Relaxed structures: R-3m PdCoO2(0001) on R-3 Y6WO12(10-11)

12 cells of PdCoO2(0001) on 2 of Y6WO12(10-11), with [2-1-10] along [10-1-2]; the film is strained by −0.2% and −1.0% in the plane and +0.4% along its normal. The learned potential PET-MAD placed the film on the substrate, for up to three pairs of terminations. DFT then relaxed up to 6 Å on each side of the interface, with the rest of the substrate held and the rest of the film rigid, and the same atoms of each slab alone.

The interface (24 Co, 120 O, 24 Pd, 6 W and 36 Y atoms), relaxed in r2SCAN+rVV10:
210
Lattice="5.4516 6.3453 0 -7.3853 6.3453 0 0 0 43.2" pbc="T T F"
O -3.039 7.253 6.93
O 3.379 7.253 6.93
O 0.567 2.704 7.046
O -0.4 9.049 7.046
Y -4.775 8.245 7.316
Y 1.644 8.245 7.316
O -3.413 4.144 7.794
O 3.005 4.144 7.794
Y 0.797 4.567 7.963
Y -0.17 10.912 7.963
O -6.019 6.656 8.241
O 0.4 6.656 8.241
Y -0.657 1.414 8.387
Y -1.624 7.759 8.387
O -0.98 3.817 9.157
O -1.947 10.162 9.157
O -4.101 8.564 9.478
O 2.318 8.564 9.478
W -2.797 4.142 9.583
W -3.764 10.488 9.583
O -2.63 6.002 9.76
O 3.789 6.002 9.76
O -4.756 4.468 10.03
O 1.663 4.468 10.03
Y -5.184 6.79 10.463
Y 1.234 6.79 10.463
O 0.281 1.538 10.555
O -0.686 7.883 10.555
O -2.321 3.985 11.441
O -3.288 10.331 11.441
Y 0.053 3.515 11.493
Y -0.914 9.86 11.493
Y -1.908 6.523 11.971
Y 4.51 6.523 11.971
O -6.323 5.676 12.092
O 0.095 5.676 12.092
O -4.012 7.173 12.238
O 2.406 7.173 12.238
O -0.822 2.142 13.089
O -1.789 8.487 13.089
O 1.489 3.639 13.235
O 0.522 9.984 13.235
Y -2.926 2.792 13.356
Y -3.892 9.137 13.356
Y -4.873 5.776 13.827
Y 1.546 5.776 13.827
O -2.496 5.354 13.939
O 3.923 5.354 13.939
O -5.144 7.761 14.682
O 1.274 7.761 14.682
Y 0.318 2.59 14.892
Y -0.649 8.935 14.892
O -0.076 4.934 15.326
O -1.043 11.28 15.326
O -2.151 3.307 15.586
O -3.118 9.653 15.586
W -1.934 5.22 15.786
W 4.485 5.22 15.786
O -0.749 0.787 15.985
O -1.716 7.132 15.985
O -3.792 5.506 16.245
O 2.627 5.506 16.245
Y -4.185 7.85 16.68
Y 2.234 7.85 16.68
O 1.277 2.679 16.889
O 0.31 9.024 16.889
O -1.371 5.086 17.633
O -2.338 11.431 17.633
Y -5.413 4.664 17.745
Y 1.006 4.664 17.745
Y 0.025 1.303 18.216
Y -0.942 7.648 18.216
O -5.356 6.801 18.337
O 1.062 6.801 18.337
O -2.078 1.953 18.482
O -3.045 8.298 18.482
O 0.145 3.267 19.334
O -0.822 9.612 19.334
O -3.961 4.763 19.474
O 2.468 4.75 19.469
Y -1.956 3.914 19.603
Y -2.919 10.255 19.619
Y -3.917 6.911 20.082
Y 2.512 6.906 20.075
O -1.567 6.448 20.16
O 4.875 6.45 20.18
O -4.133 8.885 21.003
O 2.269 8.892 20.97
Y 1.308 3.719 21.111
Y 0.334 10.055 21.099
O 0.863 6.037 21.48
O -5.54 6.03 21.579
O -1.2 4.432 21.845
O -2.184 10.784 21.866
W -0.991 6.313 22.004
W 5.4 6.32 22.045
O 0.16 1.927 22.141
O -0.842 8.272 22.111
O -2.822 6.592 22.54
O 3.567 6.625 22.503
Y -2.222 2.679 23.002
Y -3.175 9.004 23.043
O -4.253 3.771 23.14
O 2.216 3.8 23.16
O -0.278 6.324 23.787
Y -4.564 5.783 23.88
O -6.816 6.314 23.866
Y 1.96 5.791 23.997
Y 0.974 2.319 24.25
Y 0.019 8.569 24.198
O -4.39 7.843 24.543
O 2.066 7.937 24.509
O -0.99 3.138 24.784
O -1.885 9.523 24.782
Pd 1.348 4.031 26.438
Pd -4.265 4.848 26.376
Pd 3.144 6.049 26.423
Pd -1.535 12.131 26.401
Pd -1.506 4.386 26.485
Pd 0.208 6.509 26.487
Pd -2.421 7.027 26.507
Pd -4.986 7.698 26.547
Pd 2.024 8.514 26.508
Pd -3.334 9.837 26.515
Pd -0.671 2.024 26.565
Pd -0.885 9.378 26.61
O -1.572 4.558 28.529
O -5.245 7.698 28.54
O 2.065 8.752 28.526
O -3.47 9.84 28.544
O -1.612 11.946 28.512
O -0.613 1.851 28.557
O 1.191 4.001 28.61
O -4.31 5.071 28.584
O 2.998 6.106 28.6
O 0.266 6.637 28.583
O -2.483 7.16 28.568
O -0.641 9.296 28.572
Co 0.611 0.821 29.511
Co 2.415 2.951 29.533
Co -0.333 3.472 29.527
Co -3.093 4.01 29.514
Co 4.236 5.067 29.518
Co -1.268 6.118 29.528
Co -4.016 6.641 29.529
Co 3.299 7.694 29.526
Co 0.558 8.232 29.528
Co -2.203 8.768 29.515
Co -0.376 10.892 29.524
Co 1.487 5.582 29.555
O 0.89 2.411 30.496
O -1.865 2.946 30.485
O 2.723 4.529 30.507
O -0.055 5.051 30.502
O -2.796 5.586 30.496
O -5.549 6.128 30.493
O 4.538 6.647 30.492
O 1.779 7.188 30.503
O -0.978 7.715 30.494
O -3.719 8.242 30.488
O 0.844 9.828 30.495
O -1.914 10.352 30.484
Pd 0.899 2.421 32.493
Pd -1.856 2.95 32.493
Pd 2.716 4.536 32.493
Pd -0.039 5.065 32.493
Pd -2.794 5.594 32.493
Pd -5.549 6.122 32.493
Pd 4.533 6.651 32.493
Pd 1.778 7.18 32.493
Pd -0.977 7.709 32.493
Pd -3.732 8.238 32.493
Pd 0.84 9.824 32.493
Pd -1.915 10.353 32.493
O 0.9 2.424 34.455
O -1.855 2.952 34.455
O 2.717 4.539 34.455
O -0.038 5.067 34.455
O -2.793 5.596 34.455
O -5.548 6.125 34.455
O 4.534 6.654 34.455
O 1.779 7.183 34.455
O -0.976 7.711 34.455
O -3.73 8.24 34.455
O 0.842 9.826 34.455
O -1.913 10.355 34.455
Co -0.628 1.898 35.449
Co 1.189 4.013 35.449
Co -1.566 4.542 35.449
Co -4.321 5.071 35.449
Co 3.006 6.128 35.449
Co 0.251 6.657 35.449
Co -2.503 7.186 35.449
Co -5.258 7.715 35.449
Co 2.069 8.772 35.449
Co -0.686 9.301 35.449
Co -3.441 9.83 35.449
Co -1.624 11.945 35.449
O 0.601 0.842 36.321
O 2.419 2.957 36.321
O -0.336 3.486 36.321
O -3.091 4.015 36.321
O 4.236 5.072 36.321
O 1.481 5.601 36.321
O -1.274 6.13 36.321
O -4.029 6.659 36.321
O 3.298 7.716 36.321
O 0.543 8.245 36.321
O -2.212 8.774 36.321
O -0.394 10.889 36.321

The strained slab of R-3m PdCoO2(0001) alone (24 Co, 48 O and 24 Pd atoms), relaxed in r2SCAN+rVV10:
96
Lattice="5.4516 6.3453 0 -7.3853 6.3453 0 0 0 23.04" pbc="T T F"
Pd -0.662 1.89 6.601
Pd 1.155 4.005 6.602
Pd -1.6 4.534 6.602
Pd -4.355 5.062 6.601
Pd 2.972 6.12 6.602
Pd 0.217 6.649 6.602
Pd -2.538 7.178 6.602
Pd -5.292 7.706 6.602
Pd 2.035 8.764 6.602
Pd -0.72 9.293 6.601
Pd -3.475 9.821 6.602
Pd -1.658 11.936 6.601
O -0.668 1.888 8.657
O 1.149 4.003 8.657
O -1.606 4.532 8.657
O -4.361 5.061 8.657
O 2.966 6.118 8.657
O 0.211 6.647 8.657
O -2.544 7.176 8.657
O -5.299 7.705 8.657
O 2.029 8.762 8.657
O -0.727 9.291 8.657
O -3.481 9.82 8.657
O -1.664 11.935 8.657
Co 0.56 0.833 9.621
Co 2.377 2.948 9.621
Co -0.378 3.476 9.621
Co -3.133 4.005 9.621
Co 4.194 5.063 9.621
Co 1.44 5.591 9.621
Co -1.315 6.12 9.621
Co -4.07 6.649 9.621
Co 3.257 7.707 9.621
Co 0.502 8.235 9.621
Co -2.253 8.764 9.621
Co -0.436 10.879 9.621
O 0.851 2.421 10.591
O -1.904 2.95 10.591
O 2.668 4.536 10.591
O -0.087 5.065 10.591
O -2.842 5.593 10.591
O -5.597 6.122 10.591
O 4.485 6.651 10.591
O 1.73 7.18 10.591
O -1.025 7.708 10.591
O -3.78 8.238 10.591
O 0.793 9.824 10.591
O -1.963 10.353 10.591
Pd 0.851 2.421 12.593
Pd -1.904 2.949 12.593
Pd 2.668 4.536 12.593
Pd -0.087 5.065 12.593
Pd -2.842 5.593 12.593
Pd -5.597 6.122 12.593
Pd 4.485 6.651 12.593
Pd 1.731 7.18 12.593
Pd -1.024 7.708 12.593
Pd -3.779 8.237 12.593
Pd 0.793 9.823 12.593
Pd -1.962 10.352 12.593
O 0.852 2.423 14.555
O -1.903 2.952 14.555
O 2.67 4.538 14.555
O -0.085 5.067 14.555
O -2.84 5.596 14.555
O -5.595 6.125 14.555
O 4.487 6.653 14.555
O 1.732 7.182 14.555
O -1.023 7.711 14.555
O -3.778 8.24 14.555
O 0.794 9.826 14.555
O -1.961 10.355 14.555
Co -0.676 1.898 15.549
Co 1.142 4.013 15.549
Co -1.613 4.542 15.549
Co -4.368 5.07 15.549
Co 2.959 6.128 15.549
Co 0.204 6.657 15.549
Co -2.551 7.185 15.549
Co -5.306 7.714 15.549
Co 2.021 8.772 15.549
Co -0.734 9.3 15.549
Co -3.489 9.829 15.549
Co -1.671 11.944 15.549
O 0.554 0.842 16.422
O 2.371 2.957 16.422
O -0.384 3.486 16.422
O -3.139 4.014 16.422
O 4.188 5.072 16.422
O 1.433 5.601 16.422
O -1.321 6.129 16.422
O -4.076 6.658 16.422
O 3.251 7.716 16.422
O 0.496 8.245 16.422
O -2.259 8.773 16.422
O -0.442 10.888 16.422

The interface (24 Co, 120 O, 24 Pd, 6 W and 36 Y atoms), relaxed in r2SCAN+rVV10:
210
Lattice="5.4516 6.3453 0 -7.3853 6.3453 0 0 0 43.2" pbc="T T F"
O -0.957 5.698 6.774
O -1.924 12.043 6.774
O -2.548 2.606 7.051
O -3.515 8.952 7.051
Y -2.742 6.558 7.152
Y 3.676 6.558 7.152
O -3.786 4.826 8.174
O 2.632 4.826 8.174
O -5.138 7.383 8.185
O 1.28 7.383 8.185
W -4.839 9.185 8.248
W 1.58 9.185 8.248
O 0.691 3.163 8.385
O -0.276 9.508 8.385
Y -6.251 5.489 8.596
Y 0.167 5.489 8.596
O -1.844 6.786 9.036
O 4.575 6.786 9.036
O -3.115 2.874 9.92
O -4.082 9.22 9.92
Y -0.77 2.377 10.023
Y -1.736 8.722 10.023
Y -2.921 5.376 10.423
Y 3.497 5.376 10.423
O -0.876 4.525 10.474
O -1.843 10.87 10.474
O -5.021 6.01 10.69
O 1.397 6.01 10.69
O -2.716 7.333 11.566
O 3.702 7.333 11.566
O 0.583 2.51 11.719
O -0.384 8.855 11.719
Y -4.832 7.923 11.833
Y 1.586 7.923 11.833
Y 0.579 4.65 12.296
Y -0.388 10.995 12.296
O -3.463 4.229 12.408
O 2.956 4.229 12.408
O -6.111 6.636 13.151
O 0.308 6.636 13.151
Y -0.649 1.464 13.361
Y -1.616 7.81 13.361
O -1.043 3.809 13.795
O -2.009 10.154 13.795
O -4.085 8.527 14.055
O 2.334 8.527 14.055
W -2.9 4.095 14.255
W 3.518 4.095 14.255
O -2.683 6.007 14.454
O 3.736 6.007 14.454
O -4.758 4.38 14.715
O 1.66 4.38 14.715
Y -5.152 6.725 15.149
Y 1.267 6.725 15.149
O 0.31 1.553 15.358
O -0.657 7.899 15.358
O -2.338 3.96 16.102
O -3.305 10.306 16.102
Y 0.039 3.539 16.214
Y -0.928 9.884 16.214
Y -1.908 6.523 16.685
Y 4.51 6.523 16.685
O -6.323 5.676 16.806
O 0.095 5.676 16.806
O -4.012 7.173 16.951
O 2.406 7.173 16.951
O -0.822 2.142 17.803
O -1.789 8.487 17.803
O 1.489 3.639 17.948
O 0.522 9.984 17.948
Y -2.926 2.792 18.07
Y -3.892 9.137 18.07
Y -4.873 5.776 18.541
Y 1.546 5.776 18.541
O -2.496 5.354 18.653
O 3.923 5.354 18.653
O -5.144 7.761 19.396
O 1.274 7.761 19.396
Y 0.298 2.602 19.626
Y -0.661 8.956 19.633
O -1.057 11.284 19.919
O -0.075 4.935 19.963
O -2.123 3.289 20.258
O -3.069 9.626 20.273
W -1.891 5.212 20.484
W -2.856 11.553 20.473
O -0.781 0.768 20.72
O -1.686 7.106 20.754
O -3.728 5.47 21.041
O 2.709 5.393 21.078
Y -4.155 7.845 21.348
Y 2.267 7.823 21.327
O 1.245 2.645 21.657
O 0.335 9.06 21.653
O -1.247 4.956 22.317
O -2.115 11.405 22.303
Y 1.062 4.527 22.675
Y -5.249 4.603 22.706
O 1.08 6.72 22.903
Y 0.038 1.225 23.02
O -5.291 6.785 22.992
Y -0.876 7.697 23.04
O -2.121 2.071 23.134
O -3.019 8.491 23.128
Y -1.884 4.002 24.245
Y -2.821 10.461 24.216
O 0.143 3.022 24.347
O -0.673 9.572 24.338
O 2.401 4.694 24.423
O -3.89 4.865 24.47
Y 2.487 6.943 24.552
Y -3.818 7.05 24.591
O 4.663 6.326 24.742
O -1.614 6.454 24.745
Pd 0.117 2.406 26.402
Pd -0.13 9.461 26.421
Pd 2.094 4.422 26.533
Pd -2.608 2.558 26.572
Pd -0.716 4.856 26.645
Pd -3.655 5.044 26.62
Pd -6.271 5.739 26.586
Pd 0.926 6.984 26.639
Pd 4.096 6.334 26.726
Pd -1.751 7.171 26.663
Pd -4.839 8.03 26.708
Pd -2.769 9.676 26.668
O 0.193 2.117 28.564
O 2.028 4.233 28.605
O -3.498 5.245 28.637
O 0.126 9.48 28.577
O -2.556 2.622 28.718
O -0.747 4.728 28.697
O -6.234 5.794 28.663
O 3.843 6.333 28.69
O 1.097 6.847 28.725
O -1.691 7.393 28.667
O -4.392 7.913 28.728
O -2.6 10.05 28.746
Co -1.319 1.584 29.632
Co 0.496 3.682 29.599
Co -2.267 4.2 29.648
Co -5.02 4.731 29.606
Co 2.312 5.8 29.643
Co -0.444 6.324 29.65
Co -3.2 6.851 29.646
Co -5.95 7.395 29.615
Co 1.37 8.44 29.642
Co -1.38 8.976 29.636
Co -4.127 9.511 29.657
Co -2.305 11.623 29.661
O -0.08 0.537 30.598
O 1.712 2.633 30.59
O -1.018 3.161 30.601
O -3.803 3.689 30.601
O 3.545 4.755 30.616
O 0.787 5.259 30.603
O -1.975 5.796 30.608
O -4.737 6.321 30.598
O 2.609 7.394 30.616
O -0.158 7.912 30.605
O -2.905 8.442 30.618
O -1.075 10.559 30.605
Pd -0.095 0.515 32.603
Pd 1.722 2.63 32.603
Pd -1.033 3.159 32.603
Pd -3.788 3.688 32.603
Pd 3.539 4.745 32.603
Pd 0.784 5.274 32.603
Pd -1.971 5.803 32.603
Pd -4.726 6.331 32.603
Pd 2.601 7.389 32.603
Pd -0.153 7.918 32.603
Pd -2.908 8.447 32.603
Pd -1.091 10.562 32.603
O -0.094 0.517 34.565
O 1.723 2.632 34.565
O -1.032 3.161 34.565
O -3.787 3.69 34.565
O 3.541 4.748 34.565
O 0.786 5.276 34.565
O -1.969 5.805 34.565
O -4.724 6.334 34.565
O 2.603 7.391 34.565
O -0.152 7.92 34.565
O -2.907 8.449 34.565
O -1.09 10.564 34.565
Co 0.195 2.107 35.559
Co -2.56 2.636 35.559
Co 2.013 4.222 35.559
Co -0.742 4.751 35.559
Co -3.497 5.28 35.559
Co -6.252 5.808 35.559
Co 3.83 6.337 35.559
Co 1.075 6.866 35.559
Co -1.68 7.395 35.559
Co -4.435 7.924 35.559
Co 0.137 9.51 35.559
Co -2.618 10.039 35.559
O -1.33 1.58 36.432
O 0.487 3.695 36.432
O -2.268 4.224 36.432
O -5.023 4.753 36.432
O 2.304 5.81 36.432
O -0.451 6.339 36.432
O -3.205 6.868 36.432
O -5.96 7.396 36.432
O 1.367 8.454 36.432
O -1.388 8.983 36.432
O -4.143 9.511 36.432
O -2.326 11.627 36.432

The interface (24 Co, 120 O, 24 Pd, 6 W and 36 Y atoms), relaxed in r2SCAN+rVV10:
210
Lattice="5.4516 6.3453 0 -7.3853 6.3453 0 0 0 43.2" pbc="T T F"
O -3.104 2.957 6.945
O -4.07 9.302 6.945
Y -1.005 2.535 7.071
Y -1.972 8.88 7.071
O -0.96 4.581 7.522
O -1.926 10.927 7.522
Y -3.055 5.119 7.571
Y 3.364 5.119 7.571
O -4.982 6.046 7.656
O 1.437 6.046 7.656
O -2.642 7.29 8.398
O 3.776 7.29 8.398
O 0.517 2.553 8.646
O -0.449 8.898 8.646
Y -4.852 7.969 8.651
Y 1.567 7.969 8.651
Y 0.474 4.734 9.177
Y -0.493 11.079 9.177
O -3.574 4.269 9.466
O 2.845 4.269 9.466
O -6.118 6.669 10.135
O 0.3 6.669 10.135
Y -0.646 1.453 10.339
Y -1.613 7.798 10.339
O -1.067 3.812 10.764
O -2.034 10.157 10.764
O -4.063 8.526 11.005
O 2.356 8.526 11.005
W -2.922 4.072 11.276
W 3.497 4.072 11.276
O -2.678 6.007 11.444
O 3.741 6.007 11.444
O -4.735 4.374 11.798
O 1.683 4.374 11.798
Y -5.152 6.725 12.138
Y 1.267 6.725 12.138
O 0.31 1.553 12.348
O -0.657 7.899 12.348
O -2.338 3.96 13.091
O -3.305 10.306 13.091
Y 0.039 3.539 13.203
Y -0.928 9.884 13.203
Y -1.908 6.523 13.674
Y 4.51 6.523 13.674
O -6.323 5.676 13.795
O 0.095 5.676 13.795
O -4.012 7.173 13.941
O 2.406 7.173 13.941
O -0.822 2.142 14.792
O -1.789 8.487 14.792
O 1.489 3.639 14.938
O 0.522 9.984 14.938
Y -2.926 2.792 15.059
Y -3.892 9.137 15.059
Y -4.873 5.776 15.53
Y 1.546 5.776 15.53
O -2.496 5.354 15.642
O 3.923 5.354 15.642
O -5.144 7.761 16.385
O 1.274 7.761 16.385
Y 0.318 2.59 16.595
Y -0.649 8.935 16.595
O -0.076 4.934 17.029
O -1.043 11.28 17.029
O -2.151 3.307 17.289
O -3.118 9.653 17.289
W -1.934 5.22 17.489
W 4.485 5.22 17.489
O -0.749 0.787 17.688
O -1.716 7.132 17.688
O -3.792 5.506 17.948
O 2.627 5.506 17.948
Y -4.185 7.85 18.383
Y 2.234 7.85 18.383
O 1.277 2.679 18.592
O 0.31 9.024 18.592
O -1.371 5.086 19.335
O -2.338 11.431 19.335
Y -5.413 4.664 19.448
Y 1.006 4.664 19.448
Y -0.939 7.684 19.945
Y 0.016 1.341 19.959
O -5.376 6.806 20.013
O 1.051 6.8 20.026
O -2.078 1.985 20.167
O -3.051 8.318 20.167
O -0.799 9.636 21.032
O 0.182 3.249 21.136
O -3.993 4.786 21.199
O 2.433 4.763 21.21
Y -2.927 10.307 21.246
Y -1.947 3.974 21.276
Y -3.972 6.922 21.704
Y 2.484 6.909 21.758
O -1.69 6.405 21.877
O 4.769 6.505 21.941
O -4.15 8.887 22.614
O 2.249 8.929 22.584
Y 0.31 10.164 22.915
Y 1.33 3.743 23.022
O 0.907 6.052 23.184
O -5.595 6.211 23.242
O -2.029 10.752 23.352
O -1.079 4.419 23.478
O -0.72 8.238 23.546
W -0.844 6.394 23.649
W 0.011 0.012 23.77
O 0.201 1.876 24.199
O 3.559 6.667 24.26
Y -2.888 8.977 24.336
Y -2.087 2.64 24.389
O -2.588 6.693 24.471
O -4.057 3.706 24.882
O 2.602 3.844 24.885
Pd 0.066 6.661 26.116
Pd -1.681 11.996 26.186
Pd 3.074 6.435 26.341
Pd -0.917 9.31 26.425
Pd -0.347 1.962 26.469
Pd 1.262 4.146 26.483
Pd -1.497 4.529 26.464
Pd -4.4 4.973 26.504
Pd -2.561 7.036 26.495
Pd -5.172 7.649 26.452
Pd 1.769 8.933 26.585
Pd -3.686 10.055 26.619
O 2.957 6.224 28.434
O -0.663 1.979 28.486
O 1.093 4.119 28.503
O -1.62 4.596 28.544
O -4.397 5.178 28.518
O 0.197 6.738 28.504
O -2.544 7.258 28.502
O -5.289 7.79 28.522
O 2.007 8.803 28.547
O -1.659 12.015 28.499
O -0.747 9.374 28.556
O -3.442 9.916 28.562
Co 0.561 0.913 29.466
Co 2.37 3.047 29.477
Co -0.392 3.563 29.485
Co -3.151 4.086 29.486
Co 4.2 5.169 29.47
Co 1.421 5.694 29.455
Co -1.314 6.202 29.477
Co -4.08 6.743 29.485
Co 3.252 7.781 29.462
Co 0.483 8.302 29.5
Co -2.248 8.85 29.504
Co -0.455 10.973 29.49
O 0.85 2.51 30.441
O -1.921 3.023 30.449
O 2.659 4.639 30.437
O -0.089 5.155 30.45
O -2.854 5.674 30.448
O 4.484 6.748 30.436
O 1.736 7.255 30.448
O -5.607 6.22 30.451
O -1.038 7.781 30.459
O -3.796 8.333 30.452
O 0.778 9.909 30.457
O -1.977 10.451 30.46
Pd 0.842 2.511 32.447
Pd -1.913 3.04 32.447
Pd 2.659 4.626 32.447
Pd -0.096 5.155 32.447
Pd -2.851 5.684 32.447
Pd -5.605 6.212 32.447
Pd 4.477 6.741 32.447
Pd 1.722 7.27 32.447
Pd -1.033 7.799 32.447
Pd -3.788 8.327 32.447
Pd 0.784 9.914 32.447
Pd -1.971 10.443 32.447
O 0.843 2.513 34.409
O -1.911 3.042 34.409
O 2.661 4.628 34.409
O -0.094 5.157 34.409
O -2.849 5.686 34.409
O -5.604 6.215 34.409
O 4.478 6.744 34.409
O 1.723 7.272 34.409
O -1.032 7.801 34.409
O -3.787 8.33 34.409
O 0.785 9.916 34.409
O -1.97 10.445 34.409
Co -0.684 1.988 35.403
Co 1.133 4.103 35.403
Co -1.622 4.632 35.403
Co -4.377 5.16 35.403
Co 2.95 6.218 35.403
Co 0.195 6.747 35.403
Co -2.56 7.276 35.403
Co -5.315 7.804 35.403
Co 2.012 8.862 35.403
Co -0.743 9.391 35.403
Co -3.498 9.919 35.403
Co -1.68 12.035 35.403
O 0.545 0.932 36.275
O 2.362 3.047 36.275
O -0.393 3.576 36.275
O -3.148 4.105 36.275
O 4.179 5.162 36.275
O 1.425 5.691 36.275
O -1.33 6.22 36.275
O -4.085 6.748 36.275
O 3.242 7.806 36.275
O 0.487 8.335 36.275
O -2.268 8.864 36.275
O -0.451 10.979 36.275
